Relaxed structures from a DFT study of an O vacancy near the interface of SiO2 on GaN(1-100)

They can include metastable forms and reference structures, such as a clean host or a free molecule. Learned potentials proposed many of the starting structures, and made any amorphous part.

A periodic cell (Ga160H8N160O139Si70), relaxed in HSE06:
537
Lattice="12.7344 10.3688 0 -12.7344 10.3688 0 -0.7418 0.9081 25.2844" pbc="T T T"
N -1.841 4.709 0.418
N -1.844 15.08 0.429
Ga -1.835 2.728 0.594
N 4.575 4.819 0.645
N 10.847 9.887 0.649
N -11.271 10.028 0.604
N 1.433 9.973 0.644
Ga -1.841 13.11 0.628
Ga 1.374 13.086 0.602
N 1.386 15.066 0.636
N 4.571 15.194 0.628
Ga 1.389 18.406 0.604
Ga 1.404 2.786 0.693
N -5.021 4.605 0.703
N 1.394 4.739 0.684
Ga -1.809 7.938 0.67
Ga -5 8.008 0.706
Ga 1.384 8.004 0.65
Ga 7.731 8.014 0.701
N -1.889 9.897 0.67
N -5.021 14.968 0.704
Ga -1.805 18.303 0.67
Ga -8.189 8.04 0.806
Ga 4.544 8.042 0.807
N -8.111 9.996 0.83
N 4.606 9.999 0.818
Ga -8.14 13.232 0.809
Ga 4.582 13.236 0.796
N -5.031 9.976 0.91
N 7.687 9.983 0.905
Ga -5.005 13.052 0.936
Ga 7.723 13.058 0.939
Ga -0.218 0.234 1.497
Ga -3.399 5.359 1.549
Ga -0.258 5.408 1.485
Ga -0.22 10.592 1.521
Ga -0.244 15.776 1.466
N -0.228 2.185 1.575
Ga 2.971 5.46 1.608
N -3.397 7.308 1.635
N -0.203 7.355 1.608
N -0.232 12.543 1.577
N 2.954 12.58 1.642
Ga -3.401 15.731 1.552
Ga 2.951 15.82 1.577
N -3.399 17.679 1.633
N -0.182 17.733 1.591
Ga -6.57 5.415 1.652
Ga 6.171 5.415 1.658
N -6.58 7.358 1.69
N 2.926 7.396 1.692
N 6.155 7.359 1.69
Ga -9.747 10.639 1.693
Ga -3.394 10.581 1.741
Ga 2.965 10.628 1.674
Ga 9.338 10.578 1.72
N -3.343 12.524 1.743
N 9.397 12.523 1.723
N -9.753 12.59 1.688
N 2.911 17.768 1.668
Ga -6.586 10.623 1.837
Ga 6.131 10.627 1.83
N -6.62 12.562 1.835
N 6.102 12.567 1.828
N -0.231 15.147 3.347
Ga -0.227 2.813 3.419
N -3.389 4.768 3.421
N -0.233 4.774 3.36
N 2.97 4.796 3.446
Ga -0.21 7.996 3.439
N -0.216 9.96 3.394
Ga -0.224 13.183 3.411
N -3.39 15.141 3.424
N 2.964 15.163 3.421
Ga -0.203 18.366 3.425
N -0.21 20.333 3.374
Ga -3.368 2.815 3.519
Ga 2.965 2.841 3.508
Ga -6.581 7.988 3.526
Ga -3.389 7.964 3.474
Ga 2.941 8.016 3.511
Ga 6.154 7.992 3.526
Ga 9.346 7.967 3.469
N -3.388 9.922 3.537
N 9.347 9.925 3.523
N -9.77 9.969 3.498
N 2.961 9.973 3.496
Ga -3.37 13.188 3.533
Ga 2.95 13.205 3.472
N -6.582 15.161 3.499
N 6.15 15.161 3.492
Ga 2.937 18.378 3.496
N -6.587 9.939 3.611
N 6.142 9.942 3.605
Ga -6.586 13.211 3.609
Ga 6.141 13.212 3.602
Ga 1.35 5.419 4.346
Ga -1.789 15.783 4.345
Ga 1.35 15.786 4.335
N -1.778 2.173 4.41
N 1.354 2.195 4.381
Ga -4.97 5.414 4.391
Ga -1.793 5.411 4.352
Ga 4.546 5.434 4.406
N -8.2 7.376 4.423
N -4.977 7.358 4.424
N -1.785 7.36 4.398
N 1.353 7.371 4.419
N 4.539 7.379 4.431
N 7.759 7.362 4.423
Ga -11.384 10.607 4.37
Ga -1.777 10.587 4.391
Ga 1.351 10.607 4.372
Ga 7.763 10.59 4.449
Ga 10.959 10.584 4.378
N -1.775 12.545 4.412
N 1.354 12.564 4.374
N 4.523 12.565 4.442
N 7.768 12.55 4.444
Ga -4.969 15.786 4.395
Ga 4.539 15.799 4.392
N -1.779 17.733 4.388
N 1.354 17.739 4.413
Ga -8.197 10.605 4.457
Ga -4.97 10.589 4.46
Ga 4.532 10.609 4.452
N -4.965 12.549 4.455
N -8.198 12.561 4.46
Ga -1.796 2.823 6.236
Ga 1.36 2.828 6.219
N -4.975 4.78 6.232
N -1.8 4.779 6.204
N 1.362 4.784 6.197
N 4.558 4.789 6.243
Ga -1.782 8.003 6.239
N -11.368 9.967 6.212
N -1.787 9.957 6.231
N 1.366 9.967 6.215
N 10.949 9.958 6.221
Ga -1.794 13.194 6.236
Ga 1.362 13.198 6.211
N -4.974 15.15 6.236
N -1.798 15.151 6.199
N 1.362 15.154 6.188
N 4.555 15.158 6.233
Ga -1.78 18.372 6.232
Ga 1.369 18.379 6.248
Ga -8.192 8.009 6.264
Ga -4.98 8.003 6.261
Ga 1.369 8.011 6.253
Ga 4.545 8.013 6.269
Ga 7.756 8.005 6.258
N -8.191 9.96 6.274
N -4.979 9.955 6.281
N 4.543 9.964 6.27
N 7.756 9.958 6.273
Ga -8.184 13.204 6.275
Ga -4.971 13.195 6.275
Ga 4.545 13.204 6.261
Ga 7.763 13.194 6.267
Ga -0.219 5.421 7.149
Ga 2.95 5.427 7.14
N -9.787 12.559 7.147
N 2.948 12.56 7.142
Ga -0.217 15.79 7.144
Ga 2.949 15.795 7.133
Ga 6.161 15.79 7.147
N -0.217 2.186 7.156
Ga -3.38 5.415 7.154
N -6.59 7.372 7.167
N -3.372 7.367 7.159
N -0.201 7.373 7.205
N 2.951 7.38 7.203
N 6.147 7.374 7.168
Ga -9.789 10.603 7.161
Ga -6.588 10.601 7.163
Ga -3.374 10.6 7.16
Ga -0.207 10.601 7.157
Ga 2.946 10.605 7.16
Ga 6.147 10.603 7.157
Ga 9.361 10.6 7.153
N -6.575 12.559 7.167
N -3.379 12.558 7.182
N -0.215 12.557 7.152
N 6.156 12.561 7.156
N 9.353 12.557 7.18
Ga -6.571 15.792 7.153
Ga -3.378 15.786 7.152
N -3.37 17.738 7.155
N -0.2 17.743 7.201
N 2.95 17.748 7.2
Ga -0.208 20.968 7.155
Ga -0.224 2.832 8.981
N -3.381 4.781 8.997
N -0.221 4.79 8.992
N 2.954 4.791 8.972
Ga -6.593 8.011 9.005
Ga -3.364 8.012 8.988
Ga 6.143 8.013 9.005
N -9.78 9.967 8.99
N -6.591 9.962 8.984
N -3.382 9.968 8.991
N -0.205 9.962 8.989
N 2.956 9.967 8.988
N 6.145 9.964 8.98
N 9.353 9.969 8.986
Ga -9.776 13.201 8.969
Ga -6.571 13.206 8.993
Ga -3.391 13.2 9.019
Ga -0.223 13.202 8.976
Ga 2.96 13.203 8.963
Ga 6.163 13.206 8.986
Ga 9.342 13.199 9.018
N -6.565 15.159 8.993
N -3.381 15.151 8.995
N -0.22 15.16 8.988
N 2.954 15.161 8.967
N 6.17 15.159 8.99
Ga -3.364 18.382 8.984
N -0.205 20.331 8.988
Ga -0.18 8.013 9.056
Ga 2.955 8.022 9.057
Ga -0.181 18.382 9.053
Ga 2.955 18.39 9.055
N -1.801 2.199 9.939
N 1.368 2.176 9.863
Ga -4.966 5.403 9.934
Ga 4.557 5.438 9.875
Ga 1.371 5.452 9.908
N -4.97 7.356 9.859
N 7.765 7.357 9.858
Ga -11.357 10.579 9.934
Ga -8.185 10.591 9.906
Ga -4.998 10.622 9.871
Ga -1.788 10.607 9.906
Ga 1.379 10.58 9.932
Ga 4.55 10.592 9.902
Ga 7.737 10.622 9.868
Ga 10.945 10.607 9.904
N 1.37 12.546 9.856
N -8.17 12.552 9.867
N -4.994 12.579 9.949
N -1.8 12.568 9.936
N 4.565 12.553 9.862
N 7.739 12.579 9.947
Ga -4.966 15.773 9.934
Ga -1.805 15.78 9.948
Ga 1.371 15.822 9.904
Ga 4.557 15.807 9.871
N -1.782 17.734 9.948
Ga -1.805 5.411 9.951
N -8.186 7.389 9.979
N -1.781 7.365 9.951
N 4.55 7.388 9.978
N 1.4 7.398 10.078
N 1.4 17.767 10.077
Ga 1.377 2.87 11.64
Ga -4.958 8.036 11.642
Ga 7.774 8.033 11.642
Ga 1.379 13.242 11.631
N 1.364 4.834 11.717
N 4.561 4.802 11.678
N -8.202 9.958 11.725
N -5.012 9.98 11.669
N -1.784 9.955 11.721
N 4.534 9.959 11.721
N 7.723 9.978 11.667
N 10.949 9.953 11.719
Ga -8.181 13.214 11.666
Ga 4.555 13.215 11.66
N 1.365 15.205 11.714
N 4.562 15.172 11.675
Ga -1.793 2.849 11.776
N -4.943 4.776 11.799
N -1.826 4.798 11.804
Ga -8.156 8.024 11.843
Ga -1.773 8.008 11.772
Ga 4.577 8.024 11.841
N -11.349 9.933 11.758
N 1.387 9.934 11.754
Ga -5.02 13.202 11.81
Ga -1.792 13.218 11.771
Ga 7.715 13.202 11.81
N -4.946 15.145 11.795
N -1.828 15.166 11.801
Ga -1.776 18.373 11.769
Ga 1.413 8.015 12.012
Ga 1.413 18.382 12.012
N -9.784 12.594 12.52
N 2.951 12.598 12.511
N -0.165 2.149 12.616
N -6.48 7.333 12.604
N 6.251 7.333 12.607
N -3.41 7.428 12.645
Ga -3.408 10.583 12.585
Ga 9.326 10.58 12.584
N -3.395 12.516 12.633
N -0.162 12.519 12.604
N 9.338 12.514 12.635
Ga -6.587 15.745 12.649
Ga 6.148 15.745 12.647
N -3.412 17.79 12.645
Ga -0.211 5.374 12.747
Ga 2.986 5.412 12.657
Ga -6.599 10.546 12.66
Ga -0.2 10.55 12.684
Ga 6.136 10.546 12.657
Ga -9.773 10.613 12.716
Ga 2.962 10.617 12.71
N -6.641 12.509 12.722
N 6.093 12.508 12.719
Ga -0.211 15.74 12.743
Ga 2.987 15.782 12.655
Ga -0.203 20.917 12.687
Ga -3.387 5.448 12.813
Ga -3.393 15.809 12.811
N -0.239 7.329 12.909
N -0.241 17.695 12.901
N 3.104 7.374 13.1
N 3.108 17.742 13.106
H -3.366 12.787 13.616
H 9.367 12.78 13.619
Si 0.042 2.77 14.245
O -0.168 4.35 14.247
O 2.89 4.443 14.154
Si -6.354 7.966 14.247
Si 6.376 7.97 14.249
Si -3.512 8.187 14.249
O -6.634 9.534 14.179
O 6.099 9.539 14.178
O -3.573 9.779 14.181
O 9.166 9.773 14.18
H -9.846 10.27 14.198
H 2.888 10.281 14.191
Si 0.04 13.133 14.233
Si -9.837 13.228 14.161
Si 2.894 13.23 14.153
O -0.184 14.711 14.243
O -6.745 14.777 14.178
O 2.883 14.814 14.152
O 5.981 14.774 14.171
Si -3.514 18.55 14.248
O -0.222 9.624 14.26
Si -6.975 13.208 14.326
Si 5.752 13.205 14.323
O -0.235 19.988 14.261
Si -0.58 8.089 14.513
Si -0.585 18.45 14.505
O -3.241 5.092 14.6
O -3.292 15.406 14.592
O 1.509 2.299 14.779
O -8.457 12.72 14.815
O 1.507 12.668 14.77
O 4.27 12.718 14.809
O -7.512 7.074 14.936
O 5.21 7.091 14.941
Si 3.635 7.498 14.879
O -4.899 7.607 14.884
O 7.831 7.606 14.883
O -2.124 7.771 14.936
Si 3.65 17.86 14.888
O -2.127 18.122 14.93
O -1.083 12.304 15.043
O -1.092 1.968 15.065
O -6.057 12.536 15.437
O 6.659 12.535 15.444
O -9.006 8.917 15.7
O 3.686 8.926 15.686
O 0.171 17.766 15.747
O 2.847 6.463 15.827
O 0.166 7.416 15.766
O 2.861 16.829 15.841
Si -3.372 4.768 16.169
Si -3.375 15.092 16.165
O -4.833 4.172 16.462
O -4.825 14.508 16.543
Si -1.366 2.355 16.605
O -2.334 3.615 16.62
Si -1.362 12.678 16.584
O -2.336 13.931 16.589
Si -5.479 13.083 16.837
Si 7.269 13.121 16.814
O -4.517 11.854 17.181
O 8.253 11.914 17.156
O -3.114 16.262 17.246
O 0.04 2.761 17.27
O -3.18 5.924 17.286
Si -8.798 9.159 17.308
Si 3.891 9.168 17.294
O 0.043 13.078 17.256
Si 0.104 7.591 17.387
O -1.971 11.424 17.39
O 10.776 11.461 17.413
Si 0.117 17.971 17.364
Si 2.789 6.42 17.456
Si 2.795 16.789 17.47
O 0.404 9.158 17.636
O 0.453 19.538 17.567
O -9.887 10.304 17.666
O 2.786 10.291 17.671
O 1.252 6.583 17.924
O 1.252 16.958 17.922
O -9.093 7.705 17.972
O 3.629 7.709 17.962
O -7.411 9.6 18.049
O 5.282 9.637 18
O 3.427 5.096 18.115
O -6.48 13.335 18.061
O 6.311 13.409 18.064
O 3.43 15.47 18.143
O -1.245 7.275 18.188
Si -3.364 11.494 18.206
Si 9.366 11.505 18.206
O -1.243 17.696 18.165
Si -11.255 10.001 18.479
Si 1.447 9.988 18.529
Si -2.611 16.96 18.605
Si -2.618 6.57 18.651
Si 0.452 2.517 18.809
O 9.029 10.084 18.805
Si 0.447 12.882 18.803
O -3.655 10.092 18.872
O -11.903 11.344 19.04
O 1.677 3.458 19.115
O 0.807 11.342 19.091
O 1.676 13.822 19.097
O -3.791 17.941 19.094
O -3.739 7.582 19.219
Si 3.103 4.088 19.348
O -3.293 12.686 19.299
O 9.435 12.654 19.343
Si 3.124 14.403 19.331
O 4.179 13.197 19.386
Si -6.981 12.969 19.543
Si 5.766 12.969 19.508
O -8.555 13.279 19.497
Si -7.074 9.867 19.641
Si 5.646 9.895 19.585
O 1.871 9.025 19.73
O -0.759 13.37 19.741
O 1.873 19.401 19.684
O -0.752 2.945 19.775
Si 8.559 8.945 19.826
O 6.101 11.428 19.781
O -2.295 5.617 19.943
Si -4.119 8.974 19.916
O -6.708 11.421 19.853
O -2.298 16.054 19.934
O 6.946 9.018 20.038
O -5.735 9.056 20.119
Si -2.113 2.418 20.439
Si -2.126 12.862 20.406
O 4.332 9.674 20.521
O -8.389 9.564 20.559
O -6.254 13.808 20.729
O 6.407 13.807 20.741
O 3.037 4.844 20.76
O 3.135 15.063 20.795
Si -9.797 8.79 20.852
Si 2.954 8.887 20.904
O 3.324 17.615 20.926
O 10.903 11.299 20.962
O -1.834 11.401 20.985
O 3.402 7.37 21.076
O -4.556 5.34 21.168
O 5.463 5.795 21.227
O 9.433 9.119 21.195
O -4.57 15.782 21.164
O 5.488 16.199 21.233
Si -2.956 5.097 21.336
O -3.218 9.186 21.276
Si -2.97 15.533 21.32
O -2.609 3.521 21.501
O -2.639 13.954 21.463
Si -6.023 15.18 21.544
Si 6.704 15.17 21.549
Si 3.889 16.262 21.528
Si 3.876 5.94 21.556
Si -1.95 10.045 21.836
O -0.673 19.37 21.777
Si -2.016 20.296 21.789
O -0.535 9.257 21.852
O -10.668 9.159 22.149
O 2.115 9.342 22.193
O -2.382 5.791 22.717
O -2.382 16.185 22.713
Si 0.586 19.664 22.791
Si 0.677 9.478 22.947
O 3.49 5.755 23.129
O -12.415 10.878 23.123
O 3.489 16.155 23.104
O -6.004 15.052 23.166
O 6.716 15.053 23.17
O 10.518 10.432 23.304
O -2.058 10.577 23.36
O -4.487 11.011 23.84
O 8.2 11.037 23.835
O -7.292 11.057 23.896
O 5.409 11.074 23.892
O -10.097 11.259 23.855
O 2.592 11.295 23.854
O -4.463 6.614 23.96
O -4.464 16.987 23.971
Si -2.857 6.485 24.111
O -7.105 6.811 24.138
O 5.627 6.802 24.14
Si -2.859 16.85 24.119
O 0.583 8.428 24.18
Si 0.988 11.46 24.208
O 0.551 18.8 24.151
Si -5.83 5.854 24.259
Si -2.982 11.443 24.329
Si 9.733 11.399 24.29
Si -11.631 11.655 24.269
O 0.592 13.028 24.318
Si -5.829 16.221 24.261
O -2.657 2.593 24.372
O 0.796 2.847 24.375
Si 4.038 6.598 24.383
O -2.308 7.952 24.373
O -2.708 13.012 24.396
Si 4.04 16.979 24.369
O -2.295 18.305 24.389
O -9.257 8.087 24.522
O 3.474 8.074 24.532
H -5.704 8.726 24.475
H 7.023 8.727 24.471
Si -5.854 11.515 24.547
Si 6.844 11.533 24.546
Si -8.691 11.656 24.508
Si 4.004 11.673 24.497
O 4.073 13.266 24.537
O -8.639 13.248 24.556
O -5.763 13.087 24.659
O 6.941 13.104 24.661
H 0.685 5.986 25.004
H 0.671 16.345 24.968
